Relaxed surfaces of BiSb3S6 (P21/m)

Miller indices refer to the conventional cell with roughly a = 11.6 Å, b = 3.9 Å, c = 11.9 Å, beta = 104.0°. A slab's termination, or an adsorbate's site, needn't be the most stable one. Unless it was free, the lattice is the bulk crystal's, which may come from another functional.

A (001) slab (2 Bi, 12 S and 6 Sb atoms), relaxed in r2SCAN+rVV10:
20
Lattice="3.8676 0 0 0 11.3141 0 0 0 27.151" pbc="T T F"
S 0.967 8.021 7.147
S 2.901 10.759 8.494
Sb 2.901 8.251 8.718
Sb 0.967 0.191 10.165
S 0.967 3.55 11.112
S 0.967 9.276 11.122
Sb 2.901 5.111 11.712
S 2.901 0.677 12.258
S 0.967 7.043 13.157
Bi 2.901 9.321 13.306
Bi 0.967 1.993 13.845
S 2.901 4.271 13.994
S 0.967 10.637 14.893
Sb 0.967 6.203 15.439
S 2.901 2.038 16.029
S 2.901 7.764 16.039
Sb 2.901 11.123 16.986
Sb 0.967 3.063 18.433
S 0.967 0.555 18.657
S 2.901 3.293 20.004

A (10-1) slab (4 Bi, 24 S and 12 Sb atoms), relaxed in r2SCAN+rVV10:
40
Lattice="3.8676 0 0 0 14.6924 0 0 0 33.4458" pbc="T T F"
Sb 0.967 9.344 7.332
S 2.901 7.835 7.93
S 0.967 10.568 9.353
S 0.967 3.275 9.467
Sb 2.901 5.02 9.995
S 2.901 0.572 10.745
S 0.967 6.98 10.954
Bi 2.901 9.043 10.993
Sb 0.967 1.962 11.656
S 2.901 4.32 12.306
S 0.967 10.74 12.415
Sb 2.901 13.143 12.889
S 2.901 8.131 13.717
Bi 0.967 6.131 13.758
S 0.967 14.442 13.879
Sb 0.967 10.111 14.781
S 2.901 11.85 15.182
S 2.901 4.502 15.342
Sb 0.967 2.236 16.004
S 0.967 7.178 16.535
S 2.901 0.816 16.911
Sb 2.901 5.758 17.441
S 0.967 3.493 18.103
S 0.967 10.837 18.264
Sb 2.901 12.575 18.665
S 2.901 8.245 19.566
Bi 2.901 1.863 19.687
S 0.967 14.556 19.728
Sb 0.967 9.544 20.557
S 2.901 11.946 21.031
S 0.967 3.674 21.14
Sb 2.901 6.032 21.79
S 2.901 1.014 22.492
Bi 0.967 13.643 22.453
S 0.967 7.422 22.701
Sb 0.967 2.974 23.451
S 2.901 4.719 23.978
S 2.901 12.118 24.093
S 0.967 0.16 25.516
Sb 2.901 13.343 26.114

A (10-2) slab (4 Bi, 24 S and 12 Sb atoms), relaxed in r2SCAN+rVV10 with the first 16 atoms held:
40
Lattice="3.8676 0 0 0 23.5243 0 0 0 23.7704" pbc="T T F"
S 0.967 11.711 10.144
S 0.967 7.696 10.247
S 0.967 3.709 10.397
S 0.967 19.467 10.418
Sb 2.901 10.05 10.456
S 2.901 0.761 10.6
S 2.901 16.551 10.681
Bi 2.901 5.573 11.054
Bi 0.967 1.897 12.717
S 0.967 14.443 13.089
S 0.967 6.708 13.17
Sb 0.967 20.944 13.314
S 2.901 3.761 13.374
S 2.901 11.527 13.353
S 2.901 23.298 13.523
S 2.901 19.283 13.627
Bi 0.967 11.885 7.512
S 0.967 0.783 7.573
S 2.901 13.668 7.627
S 0.967 16.817 7.678
S 2.901 21.379 7.738
Sb 0.967 7.333 7.838
S 2.901 9.675 8.016
S 2.901 5.67 8.098
Sb 2.901 2.163 8.654
Sb 2.901 18.504 8.956
Sb 0.967 22.19 9.163
Sb 0.967 15.291 9.49
Sb 2.901 15.703 14.281
Sb 2.901 8.804 14.608
Sb 0.967 12.489 14.814
Sb 0.967 5.306 15.116
S 0.967 1.799 15.673
S 0.967 21.319 15.755
Sb 2.901 0.137 15.933
S 0.967 9.615 16.032
S 2.901 14.177 16.093
S 0.967 17.325 16.144
S 2.901 6.687 16.197
Bi 2.901 19.109 16.258

A (10-3) slab (6 Bi, 36 S and 18 Sb atoms), relaxed in r2SCAN+rVV10 with the first 30 atoms held:
60
Lattice="3.8676 0 0 0 33.8665 0 0 0 28.0944" pbc="T T F"
Bi 2.901 14.509 11.619
S 0.967 20.714 11.715
Sb 0.967 24.159 11.729
Sb 2.901 27.64 11.729
Sb 2.901 19.024 11.755
Sb 0.967 6.097 12.529
Sb 2.901 0.962 12.554
S 2.901 4.408 12.568
Sb 0.967 31.348 12.554
Bi 0.967 10.612 12.664
S 2.901 25.403 13.03
S 2.901 8.387 13.116
S 0.967 28.322 13.242
S 2.901 12.345 13.615
S 0.967 15.287 13.892
S 2.901 33.048 14.203
S 0.967 2.123 14.48
S 2.901 20.012 14.852
S 0.967 6.082 14.978
S 0.967 22.932 15.065
Bi 2.901 3.856 15.43
S 0.967 10.061 15.526
Sb 0.967 13.506 15.54
Sb 2.901 16.987 15.54
Sb 2.901 8.371 15.566
Sb 0.967 29.311 16.34
Sb 0.967 20.695 16.365
Sb 2.901 24.176 16.365
S 2.901 27.621 16.379
Bi 0.967 33.826 16.475
S 2.901 7.287 7.257
S 0.967 10.31 7.492
Sb 0.967 8.055 8.652
S 2.901 15.107 8.735
Sb 0.967 16.803 8.723
Sb 2.901 11.55 8.804
Bi 0.967 21.31 9.145
S 2.901 19.047 9.272
S 2.901 23.046 9.573
S 0.967 26.018 10.226
S 2.901 9.828 10.469
S 0.967 12.793 10.67
S 2.901 30.748 11.032
S 0.967 16.808 11.159
S 0.967 33.629 11.276
S 2.901 14.706 16.818
S 2.901 31.527 16.935
S 0.967 17.587 17.062
S 2.901 1.675 17.424
S 0.967 4.641 17.626
S 2.901 22.317 17.869
S 0.967 25.289 18.522
S 0.967 29.288 18.823
Bi 2.901 27.025 18.949
Sb 0.967 2.919 19.291
Sb 2.901 6.413 19.443
Sb 2.901 31.532 19.371
S 0.967 33.227 19.359
S 2.901 4.159 20.602
S 0.967 7.181 20.837
